Relaxed structures from a DFT study of these cases:
- an O vacancy near the interface of amorphous Al2O3 on amorphous InGa3Zn2O8
- an O vacancy with added 2 H near the interface of amorphous Al2O3 on amorphous InGa3Zn2O8

They can include metastable forms and reference structures, such as a clean host or a free molecule. Learned potentials proposed many of the starting structures, and made any amorphous part.

A periodic cell (Al52Ga30H2In10O157Zn20, charge +2), relaxed in r2SCAN:
271
Lattice="11 0 0 0 11 0 0 0 25.3497" pbc="T T T"
O 7.85 9.487 0.006
Ga 8.317 3.745 0.129
O 0.385 9.941 0.165
In 2.515 3.895 0.383
H 8.568 6.178 0.438
Zn 7.606 0.33 0.716
Zn 3.62 0.738 0.711
O 5.643 7.198 0.739
Ga 9.616 8.938 0.788
Ga 3.555 7.378 0.939
Ga 5.539 5.204 0.968
O 8.898 5.482 1.031
O 3.688 5.49 1.104
O 1.587 7.83 1.076
O 5.787 3.177 1.192
In 0.267 6.248 1.498
O 8.994 2.892 1.593
O 0.323 0.96 1.713
O 2.955 2.332 1.694
Zn 10.947 2.861 1.665
O 3.314 10.114 1.667
Zn 1.428 9.927 1.885
O 9.01 10.433 2.047
O 6.31 0.348 2.154
O 0.724 4.412 2.434
O 9.909 7.686 2.358
Ga 6.045 2.083 2.617
O 3.955 7.835 2.735
O 6.022 5.493 2.787
Zn 8.374 6.418 2.954
O 7.277 7.996 3.014
Ga 10.23 0.334 3.138
Zn 8.757 3.584 3.345
Ga 5.642 7.281 3.287
Ga 3.856 9.831 3.401
Ga 2.839 2.023 3.484
In 7.301 10.002 3.455
O 0.389 9.842 3.579
O 1.021 6.709 3.724
O 7.294 2.407 3.928
O 4.665 2.514 3.867
Zn 4.823 4.555 3.932
O 2.848 0.316 4.048
Ga 10.784 8.081 3.973
Ga 1.315 4.774 4.14
O 10.001 1.877 4.21
O 8.756 5.176 4.335
Zn 2.864 7.114 4.303
O 5.429 9.753 4.351
O 1.776 2.914 4.643
O 3.139 5.196 4.664
O 8.734 10.667 4.859
O 2.965 8.902 4.998
O 5.159 7.211 5.109
Zn 1.634 10.355 5.131
Ga 8.327 1.494 5.212
Ga 5.505 2.409 5.578
O 5.932 4.219 5.618
O 10.094 7.972 5.628
Zn 10.732 2.894 5.864
O 0.556 4.706 5.852
Ga 4.638 8.852 5.948
O 6.681 1.099 6.103
In 7.821 4.946 6.272
Zn 4.824 5.856 6.381
O 8.795 2.832 6.478
In 2.455 3.828 6.6
O 4.065 2.405 6.742
Zn 10.785 6.317 6.666
In 9.161 9.554 6.675
O 0.591 10.283 6.685
O 4.558 10.444 6.967
O 7.123 9.14 7.164
Ga 6.336 10.777 7.412
O 0.956 2.446 7.452
O 9.221 5.715 7.5
O 1.407 7.044 7.46
O 6.335 6.015 7.6
O 3.689 5.075 7.731
O 4.253 8.044 7.746
Zn 1.501 0.577 7.793
Ga 0.902 8.732 7.768
O 8.873 0.229 8.056
O 10.149 8.807 8.429
Ga 4.468 1.902 8.46
In 8.059 2.194 8.465
Ga 3.881 9.779 8.65
O 6.149 1.155 8.694
Zn 2.963 6.712 8.686
In 6.219 7.8 8.757
O 3.167 0.722 8.896
Ga 5.465 4.816 8.907
O 2.058 9.51 8.92
O 7.15 3.993 8.982
Ga 0.381 2.74 9.236
Zn 8.81 5.131 9.283
O 9.65 3.21 9.511
O 5.536 9.702 9.572
O 0.273 0.862 9.697
O 4.538 3.281 9.665
O 1.671 3.945 9.774
Ga 9.605 10.931 9.769
O 4.896 6.29 9.914
O 7.837 7.22 9.93
Ga 9.546 7.87 9.882
O 10.204 6.231 10.293
Zn 1.943 0.059 10.384
O 8.218 0.992 10.543
Zn 6.297 0.238 10.575
O 2.305 6.931 10.667
Ga 3.115 3.326 10.819
O 9.798 9.456 10.932
In 0.867 5.418 11.141
O 3.039 9.834 11.34
O 2.451 1.761 11.54
In 9.128 2.599 11.636
Zn 7.748 6.313 11.729
Ga 4.324 6.414 11.694
O 0 3.543 11.925
Ga 2.22 8.346 11.929
O 5.306 1.046 12.042
O 3.492 4.685 12.023
O 8.206 4.478 12.115
O 5.994 6.957 12.343
Zn 3.677 0.184 12.576
O 10.284 1.137 12.812
Ga 1.074 1.575 12.816
Ga 9.821 9.082 12.77
O 8.441 7.853 12.912
O 0.617 8.329 12.95
O 3.46 7.486 13.026
O 0.674 5.634 13.248
Ga 6.161 1.896 13.392
O 1.939 0.075 13.518
Ga 6.675 8.265 13.49
O 8.011 2.14 13.604
O 5.971 3.708 13.646
Al 0.046 4.062 13.638
Al 7.816 4.107 13.809
Zn 4.096 4.184 13.757
O 6.526 10.058 13.762
O 1.267 2.874 14.077
Al 0.725 7.051 14.226
O 9.692 10.055 14.321
Ga 9.427 0.986 14.556
O 9.55 4.061 14.567
O 7.489 5.619 14.766
Al 3.726 7.513 14.855
O 4.199 5.718 15.036
O 5.509 1.389 15.105
O 5.775 7.628 15.076
O 3.325 9.322 15.101
O 10.316 7.294 15.217
Al 1.958 10.486 15.164
O 2.067 6.796 15.287
Al 6.468 10.87 15.299
O 3.284 3.442 15.5
Al 5.881 5.795 15.617
Al 8.78 6.498 15.693
Al 9.931 9.008 15.758
O 8.084 0.368 15.891
O 10.534 1.923 15.891
Al 1.435 2.522 15.85
Al 2.545 5.131 15.885
O 2.267 0.966 16.055
O 8.299 8.239 16.067
O 0.601 9.684 16.074
Al 4.794 2.719 16.162
O 0.837 4.288 16.161
Al 9.887 3.618 16.389
O 5.852 4.133 16.485
O 5.734 9.835 16.504
Al 6.606 8.241 16.687
Al 4.058 9.402 16.729
O 8.172 2.888 16.92
O 9.047 5.217 16.913
O 4.083 7.68 16.979
O 6.743 6.394 17.159
Al 7.395 4.426 17.349
Al 8.068 1.232 17.451
O 4.346 1.944 17.647
O 2.689 5.325 17.624
O 2.886 10.202 17.661
O 1.587 2.542 17.83
Al 1.115 9.624 17.825
Al 2.715 1.032 17.925
Al 2.93 7.002 18.122
Al 1.24 4.368 18.248
O 6.615 0.657 18.297
O 10.347 3.497 18.278
O 1.466 7.956 18.263
O 10.309 9.134 18.328
O 6.932 8.575 18.412
O 9.415 0.844 18.544
Al 10.983 1.845 18.601
O 0.936 0.232 18.652
O 0.196 5.749 18.689
Al 7.341 6.88 18.882
Al 9.547 5.078 19.044
Al 10.82 7.462 19.034
O 7.613 4.753 19.088
O 9.062 6.873 19.134
Al 5.184 1.567 19.181
Al 6.461 10.104 19.282
Al 9.543 10.29 19.431
O 4.833 9.376 19.637
O 3.471 0.927 19.68
O 3.57 6.835 19.741
O 1.987 4.26 20.025
O 6.062 6.465 20.035
O 5.999 2.932 20.104
O 8.008 10.032 20.235
O 0.519 1.939 20.33
Al 1.057 0.196 20.509
Al 6.216 4.731 20.466
O 5.811 0.465 20.599
Al 4.977 7.826 20.566
O 2.143 9.759 20.611
Al 3.029 5.511 20.747
Al 3.843 10.451 20.677
O 9.818 4.816 20.85
O 0.214 7.534 20.778
O 10.468 10.408 20.917
Al 1.423 3.101 21.236
Al 6.584 1.838 21.427
O 4.474 4.666 21.361
Al 1.812 8.16 21.52
Al 0.175 5.875 21.667
O 6.283 8.482 21.694
O 3.684 8.267 21.829
Al 7.559 9.573 21.85
O 8.296 2.266 21.904
O 1.957 6.308 21.892
O 7.249 4.859 22.007
Al 8.826 4.011 22.062
O 2.818 2.497 22.21
O 1.167 0.443 22.317
O 0.625 4.089 22.43
O 4.02 10.954 22.489
Al 4.232 3.463 22.629
Al 10.819 10.297 22.663
O 5.708 2.485 22.831
O 7.173 0.076 22.862
Al 2.639 0.92 23.047
O 9.044 9.139 22.961
O 0.883 8.85 23.092
O 10.286 6.188 23.183
Al 8.486 1.313 23.414
Al 6.691 5.756 23.434
O 5.142 6.42 23.45
Al 4.408 7.961 23.366
Al 5.45 10.839 23.556
O 9.28 3.832 23.834
H 8.648 9.518 23.812
O 10.014 0.505 23.861
Al 9.46 7.495 23.889
Al 0.033 4.225 24.055
O 5.498 9.178 24.131
O 7.735 7.044 24.155
O 4.103 3.524 24.396
O 3.137 8.117 24.586
O 2.19 0.702 24.706
Al 5.727 2.633 24.748
O 7.606 1.94 24.833
O 6.685 4.557 24.808
Al 1.447 8.63 24.773
O 5.171 0.913 24.907
O 0.482 2.716 25.042
O 0.982 5.242 25.147
Al 6.643 8.216 25.06
Al 0.458 0.855 25.193

A periodic cell (Al52Ga30H2In10O157Zn20, charge +4), relaxed in HSE06:
271
Lattice="11 0 0 0 11 0 0 0 25.3497" pbc="T T T"
O 7.677 9.351 0.193
H 7.956 6.164 0.265
O 10.852 9.677 0.297
Ga 7.94 3.749 0.357
O 5.429 7.139 0.436
Zn 7.045 0.231 0.561
Zn 3.486 0.528 0.632
In 2.66 3.696 0.619
O 7.785 5.59 1.034
Ga 3.518 7.165 1.015
Ga 5.672 5.299 1.088
Ga 9.272 9.193 1.137
O 6.027 3.284 1.242
O 3.77 5.292 1.226
O 1.717 7.599 1.174
Zn 10.975 2.812 1.591
O 9.178 3.387 1.625
In 0.317 6.229 1.582
Zn 1.337 9.436 1.629
O 0.239 0.932 1.709
O 3.178 9.959 1.65
O 3.158 2.086 1.769
O 9.763 7.62 2.138
O 8.802 10.592 2.247
O 6.106 0.37 2.256
O 0.97 4.377 2.285
Ga 6 2.126 2.675
O 3.928 7.736 2.789
O 5.938 5.695 2.935
Zn 8.046 6.359 2.95
O 7.229 8.1 3.102
Ga 10.224 0.34 3.176
Ga 3.717 9.734 3.383
Zn 8.824 3.581 3.47
O 0.267 9.727 3.462
Ga 2.897 1.904 3.555
Ga 5.584 7.49 3.604
In 7.158 10.113 3.595
O 0.776 6.638 3.721
O 7.343 2.403 3.886
O 4.66 2.592 3.917
Ga 10.543 8.03 3.909
Zn 4.767 4.656 4.001
O 2.837 0.218 4.13
Ga 1.293 4.655 4.099
O 9.989 1.867 4.264
Zn 2.669 7.066 4.261
O 5.296 9.527 4.325
O 8.695 5.247 4.353
O 1.787 2.856 4.607
O 3.031 5.205 4.642
O 2.823 8.803 5.013
Zn 1.476 10.239 5.037
O 8.657 10.682 4.954
Ga 8.263 1.492 5.245
O 5.093 7.179 5.353
Ga 5.451 2.448 5.63
O 9.903 7.97 5.572
O 5.919 4.238 5.668
O 0.465 4.635 5.775
O 6.552 1.034 5.982
Zn 10.653 2.846 5.96
Ga 4.413 8.781 6.063
In 7.794 4.982 6.271
O 8.696 2.82 6.515
Zn 10.72 6.32 6.542
In 2.372 3.818 6.579
Zn 4.785 5.767 6.566
O 0.485 10.288 6.629
In 9.114 9.58 6.725
O 4.018 2.444 6.767
O 4.463 10.403 6.983
O 7.094 9.18 7.225
O 1.299 7.102 7.35
Ga 6.234 10.782 7.376
O 0.948 2.409 7.465
O 9.218 5.68 7.488
O 3.456 5.102 7.725
O 6.332 5.953 7.738
Ga 0.825 8.767 7.739
Zn 1.522 0.525 7.76
O 4.162 8.052 7.901
O 8.929 0.265 8.118
Ga 4.47 1.968 8.476
In 8.101 2.194 8.535
O 10.106 8.812 8.452
O 6.163 1.213 8.616
Zn 2.792 6.701 8.637
Ga 3.841 9.822 8.743
In 6.19 7.848 8.782
O 1.976 9.667 8.801
O 3.197 0.781 8.931
Ga 5.665 4.838 9.145
O 7.27 3.974 9.233
Ga 0.44 2.726 9.256
Zn 8.917 5.096 9.275
O 9.725 3.212 9.53
O 5.536 9.776 9.564
O 4.572 3.36 9.657
O 0.284 0.903 9.783
O 1.665 3.983 9.814
Ga 9.638 10.964 9.826
Ga 9.5 7.945 9.931
O 4.987 6.314 10.021
O 7.774 7.409 10.024
Zn 1.95 0.134 10.386
O 10.065 6.274 10.408
Zn 6.364 0.271 10.531
O 2.085 6.992 10.524
O 8.255 1.041 10.581
Ga 3.142 3.421 10.81
O 9.844 9.5 11.001
In 0.788 5.46 11.126
O 3.068 9.834 11.217
O 2.521 1.835 11.533
In 9.187 2.64 11.657
Zn 7.918 6.352 11.741
Ga 4.558 6.389 11.789
Ga 2.249 8.329 11.795
O 5.415 1.07 12.028
O 0.028 3.6 11.96
O 3.617 4.73 12.027
O 8.263 4.499 12.164
Zn 3.772 0.202 12.432
O 6.165 6.913 12.503
O 10.383 1.164 12.843
Ga 1.169 1.609 12.818
O 3.536 7.511 12.899
Ga 9.945 9.129 12.851
O 8.605 7.853 13.018
O 0.735 8.377 12.951
O 0.782 5.684 13.255
Ga 6.269 1.907 13.377
O 2.099 0.115 13.462
O 8.111 2.184 13.618
Ga 6.847 8.288 13.551
O 6.045 3.704 13.708
Al 0.142 4.119 13.652
Zn 4.172 4.175 13.74
Al 7.883 4.119 13.837
O 6.65 10.071 13.769
O 1.357 2.916 14.067
Al 0.847 7.11 14.221
O 9.863 10.077 14.438
Ga 9.547 0.995 14.567
O 9.647 4.157 14.587
Al 3.82 7.532 14.689
O 7.572 5.608 14.853
O 4.281 5.767 14.99
O 5.599 1.41 15.087
O 5.828 7.675 15.115
O 3.513 9.307 15.062
Al 2.174 10.523 15.083
O 2.2 6.858 15.286
O 10.485 7.325 15.273
Al 6.562 10.903 15.283
O 3.376 3.491 15.476
Al 5.937 5.873 15.623
Al 8.928 6.54 15.602
O 8.153 0.461 15.85
Al 1.555 2.567 15.824
O 10.655 1.98 15.904
Al 2.645 5.169 15.861
Al 10.118 9.016 15.904
O 2.399 1.007 16.017
O 8.398 8.237 15.994
O 0.908 9.63 15.984
Al 4.923 2.793 16.091
O 0.941 4.343 16.13
Al 10.009 3.677 16.344
O 5.918 4.228 16.484
O 5.883 9.859 16.516
Al 6.766 8.285 16.68
Al 4.23 9.352 16.682
O 8.276 3.012 16.874
O 9.195 5.333 16.931
Al 7.493 4.565 17.233
O 6.824 6.467 17.186
O 4.198 7.707 17.207
Al 8.126 1.348 17.37
O 4.495 2.078 17.598
O 2.752 5.302 17.626
O 3.16 10.282 17.617
Al 1.423 9.727 17.674
O 1.712 2.593 17.817
Al 2.906 1.127 17.862
O 10.3 9.098 17.858
O 10.501 3.568 18.201
Al 1.266 4.39 18.224
Al 2.988 6.933 18.153
O 6.715 0.752 18.27
O 9.53 0.869 18.337
O 7.09 8.672 18.415
O 1.078 0.259 18.476
Al 0.09 1.843 18.456
O 1.645 8.149 18.492
O 0.306 5.922 18.637
Al 9.639 5.171 18.851
Al 7.404 6.957 18.883
Al 10.863 7.622 18.924
O 7.74 4.87 18.984
Al 5.33 1.718 19.135
Al 9.553 10.263 19.063
O 9.16 7.006 19.232
Al 6.573 10.196 19.286
O 3.641 1.069 19.591
O 3.138 6.677 19.906
O 6.07 6.435 20.006
O 5.204 9.289 20.118
O 8.145 10.297 20.14
O 6.155 3.002 20.158
O 1.681 4.253 20.179
Al 1.081 0.067 20.336
O 0.44 1.75 20.272
Al 6.548 4.719 20.347
O 2.47 9.914 20.322
O 10.695 9.937 20.315
O 5.833 0.572 20.532
Al 2.376 8.181 20.522
O 9.923 4.741 20.558
Al 4.102 10.672 20.642
O 0.537 7.681 20.809
Al 2.845 5.317 20.996
Al 5.47 7.742 21.092
Al 1.064 2.992 21.293
Al 0.04 5.928 21.351
Al 6.691 1.809 21.551
O 4.152 4.426 21.628
O 7.177 8.23 21.7
O 3.646 8.193 21.806
Al 7.903 9.855 21.809
O 7.393 4.935 21.927
O 8.335 2.439 22.048
Al 0.005 9.245 21.98
Al 9.101 4.216 22.082
O 0.986 10.762 22.175
O 2.378 2.241 22.293
O 1.643 5.905 22.264
O 10.974 3.733 22.486
O 9.725 6.2 22.521
O 9.329 9.081 22.547
O 3.896 10.986 22.467
Al 8.549 7.469 22.642
O 7.027 0.079 22.721
Al 3.941 3.068 22.661
O 5.328 6.684 22.674
O 5.538 2.271 22.816
Al 2.272 0.57 23.018
Al 6.527 5.626 23.307
Al 4.219 7.834 23.39
Al 5.381 10.882 23.447
O 0.685 8.341 23.461
Al 8.771 1.976 23.711
Al 1.458 6.778 23.837
O 5.336 9.127 23.964
O 9.142 3.821 24.118
O 7.57 6.971 24.057
Al 10.929 4.106 24.201
O 10.022 1.002 24.256
H 0.404 8.83 24.283
O 3.933 3.185 24.425
O 3.06 7.138 24.432
O 6.313 4.454 24.57
O 1.927 0.406 24.709
Al 5.648 2.612 24.691
O 0.447 5.699 24.822
O 7.452 2 24.909
Al 6.532 8.194 24.93
O 5.206 0.77 24.97
O 0.866 3.059 25.19
Al 0.24 0.439 25.314

A periodic cell (Al52Ga30H2In10O157Zn20, charge +4), relaxed in HSE06:
271
Lattice="11 0 0 0 11 0 0 0 25.3497" pbc="T T T"
O 7.675 9.377 0.214
Ga 8.045 3.81 0.325
H 8.44 6.213 0.284
O 10.869 9.72 0.29
O 5.417 7.066 0.42
Zn 7.12 0.283 0.604
In 2.576 3.643 0.61
Zn 3.483 0.489 0.657
Ga 5.48 5.196 1.042
O 8.63 5.581 1
Ga 3.422 7.151 1.016
Ga 9.288 9.259 1.127
O 5.854 3.224 1.229
O 3.63 5.273 1.239
O 1.617 7.566 1.161
In 0.147 6.224 1.532
Zn 10.842 2.815 1.617
Zn 1.303 9.415 1.64
O 0.242 0.951 1.732
O 8.957 3.037 1.676
O 3.157 9.907 1.651
O 3.103 2.055 1.761
O 9.77 7.748 2.181
O 8.785 10.644 2.242
O 6.088 0.348 2.252
O 0.814 4.381 2.265
Ga 5.949 2.101 2.673
O 5.984 5.629 2.808
O 3.91 7.685 2.761
Zn 8.093 6.367 2.875
O 7.198 8.071 3.014
Ga 10.217 0.362 3.186
Ga 3.708 9.718 3.384
Zn 8.716 3.558 3.477
Ga 5.577 7.438 3.537
O 0.277 9.769 3.491
Ga 2.859 1.9 3.552
In 7.153 10.08 3.573
O 0.743 6.64 3.703
O 4.611 2.594 3.907
Ga 10.56 8.067 3.924
O 7.232 2.392 3.96
Zn 4.773 4.66 3.973
O 2.859 0.214 4.135
Ga 1.233 4.668 4.06
Zn 2.636 7.045 4.232
O 9.931 1.866 4.287
O 8.658 5.239 4.314
O 5.297 9.483 4.299
O 1.724 2.854 4.572
O 3.004 5.18 4.574
O 2.832 8.78 4.987
O 8.626 10.657 4.952
Zn 1.502 10.243 5.056
Ga 8.233 1.466 5.269
O 5.112 7.125 5.298
Ga 5.468 2.446 5.591
O 5.901 4.254 5.634
O 9.899 7.978 5.58
O 0.439 4.646 5.753
O 6.537 1.022 6.026
Zn 10.616 2.866 5.956
Ga 4.44 8.743 6.027
In 7.776 4.989 6.248
O 8.66 2.828 6.52
In 2.358 3.812 6.52
Zn 10.708 6.322 6.536
Zn 4.77 5.754 6.566
O 0.499 10.293 6.639
O 4.021 2.454 6.731
In 9.086 9.569 6.728
O 4.454 10.373 6.95
O 7.073 9.157 7.22
O 0.931 2.428 7.447
O 1.274 7.111 7.354
Ga 6.213 10.764 7.41
O 9.195 5.685 7.472
O 3.406 5.104 7.683
O 6.319 5.925 7.739
Zn 1.502 0.544 7.756
Ga 0.811 8.774 7.751
O 4.169 8.019 7.863
O 8.902 0.263 8.108
Ga 4.447 1.976 8.442
In 8.083 2.197 8.541
O 10.091 8.837 8.466
O 6.138 1.22 8.632
Zn 2.766 6.691 8.623
Ga 3.828 9.8 8.694
In 6.182 7.831 8.778
O 1.98 9.628 8.831
O 3.177 0.776 8.888
Ga 0.438 2.732 9.242
Ga 5.676 4.829 9.166
O 7.276 3.972 9.285
Zn 8.919 5.097 9.263
O 9.724 3.212 9.525
O 5.525 9.783 9.519
O 4.551 3.366 9.63
O 0.288 0.896 9.749
O 1.655 3.988 9.819
Ga 9.635 10.961 9.811
Ga 9.49 7.952 9.94
O 4.987 6.311 10.022
O 7.766 7.409 10.026
Zn 1.959 0.126 10.373
O 10.064 6.278 10.395
Zn 6.343 0.283 10.522
O 2.09 6.985 10.528
O 8.254 1.042 10.574
Ga 3.137 3.425 10.804
O 9.837 9.507 11.005
In 0.781 5.463 11.13
O 3.07 9.838 11.234
O 2.517 1.834 11.519
In 9.182 2.643 11.655
Zn 7.912 6.351 11.746
Ga 4.556 6.391 11.791
Ga 2.249 8.33 11.794
O 5.416 1.071 12.036
O 0.024 3.602 11.967
O 3.629 4.723 12.027
O 8.27 4.504 12.18
Zn 3.77 0.208 12.438
O 6.161 6.917 12.509
O 10.385 1.168 12.843
Ga 1.168 1.62 12.813
O 3.533 7.508 12.902
Ga 9.944 9.135 12.853
O 8.606 7.854 13.02
O 0.733 8.38 12.953
O 0.776 5.689 13.259
Ga 6.274 1.905 13.387
O 2.098 0.13 13.464
O 8.116 2.185 13.626
Ga 6.851 8.289 13.56
O 6.05 3.702 13.724
Al 0.14 4.123 13.659
Zn 4.178 4.177 13.745
O 6.658 10.073 13.781
Al 7.888 4.121 13.851
O 1.361 2.922 14.069
Al 0.847 7.116 14.225
O 9.856 10.081 14.441
Ga 9.552 1 14.571
O 9.65 4.162 14.604
Al 3.823 7.532 14.691
O 7.576 5.611 14.868
O 4.287 5.769 14.996
O 5.607 1.411 15.099
O 5.834 7.676 15.125
O 3.517 9.31 15.06
Al 2.178 10.53 15.079
O 2.203 6.86 15.286
O 10.489 7.33 15.284
Al 6.574 10.906 15.294
O 3.383 3.493 15.484
Al 5.941 5.875 15.638
Al 8.934 6.541 15.616
Al 1.563 2.569 15.827
O 8.162 0.467 15.865
O 10.66 1.984 15.91
Al 2.649 5.172 15.865
Al 10.115 9.024 15.909
O 2.41 1.009 16.019
O 8.4 8.236 16.006
O 0.906 9.644 15.976
Al 4.93 2.796 16.1
O 0.946 4.347 16.139
Al 10.016 3.681 16.358
O 5.924 4.231 16.5
O 5.894 9.862 16.527
Al 6.769 8.285 16.696
Al 4.239 9.357 16.677
O 8.283 3.02 16.897
O 9.202 5.339 16.952
O 6.827 6.468 17.207
O 4.207 7.712 17.206
Al 7.495 4.571 17.26
Al 8.136 1.353 17.386
O 4.505 2.08 17.61
O 2.757 5.313 17.629
O 3.172 10.284 17.617
Al 1.433 9.733 17.66
O 1.723 2.593 17.814
Al 2.918 1.126 17.863
O 10.296 9.114 17.864
Al 2.981 6.952 18.145
O 10.515 3.573 18.217
Al 1.282 4.389 18.235
O 6.726 0.756 18.29
O 9.544 0.881 18.352
O 1.633 8.149 18.448
O 7.096 8.673 18.431
O 1.099 0.258 18.477
Al 0.108 1.846 18.464
O 0.321 5.922 18.683
Al 9.649 5.175 18.865
Al 7.418 6.959 18.903
Al 10.88 7.636 18.914
O 7.745 4.88 19.015
Al 5.338 1.727 19.149
Al 9.569 10.277 19.08
O 9.178 7.015 19.241
Al 6.591 10.198 19.303
O 3.647 1.062 19.601
O 3.138 6.696 19.898
O 6.102 6.451 20.056
O 6.154 3.016 20.178
O 1.727 4.226 20.156
O 5.24 9.294 20.166
O 8.159 10.303 20.157
Al 1.124 0.067 20.332
O 0.482 1.748 20.272
O 2.508 9.893 20.337
O 10.716 9.968 20.328
Al 6.552 4.73 20.398
O 5.841 0.59 20.553
O 9.929 4.756 20.578
Al 2.412 8.173 20.583
Al 4.131 10.677 20.66
O 0.561 7.719 20.812
Al 2.853 5.323 20.969
Al 5.513 7.75 21.147
Al 1.115 2.987 21.286
Al 0.028 5.981 21.333
Al 6.677 1.829 21.574
O 4.175 4.468 21.615
O 3.7 8.149 21.848
O 7.209 8.252 21.756
Al 7.919 9.886 21.833
O 8.347 2.407 22.034
O 7.42 4.907 21.984
Al 0.031 9.28 21.99
Al 9.124 4.158 22.072
O 1.644 5.912 22.23
O 1.035 10.782 22.175
O 2.43 2.269 22.318
O 10.994 3.689 22.466
O 9.762 6.256 22.535
O 3.931 10.982 22.484
O 9.36 9.142 22.572
Al 3.978 3.135 22.683
O 5.399 6.664 22.74
Al 8.601 7.528 22.694
O 7.022 0.092 22.754
O 5.571 2.356 22.857
Al 2.314 0.589 23.026
Al 6.639 5.664 23.384
Al 4.262 7.785 23.445
O 0.707 8.349 23.463
Al 5.391 10.832 23.493
Al 8.743 1.932 23.706
Al 1.454 6.763 23.82
O 5.349 9.098 24.021
O 9.168 3.784 24.083
O 7.652 7.012 24.119
Al 10.95 4.063 24.168
O 9.992 0.969 24.266
H 0.445 8.846 24.286
O 3.969 3.298 24.448
O 3.047 7.125 24.444
O 1.945 0.435 24.711
O 6.459 4.571 24.749
Al 5.634 2.571 24.756
O 0.5 5.633 24.789
O 7.431 2.024 24.905
O 5.179 0.763 24.978
Al 6.549 8.172 25.001
O 0.784 2.975 25.207
Al 0.257 0.495 25.323
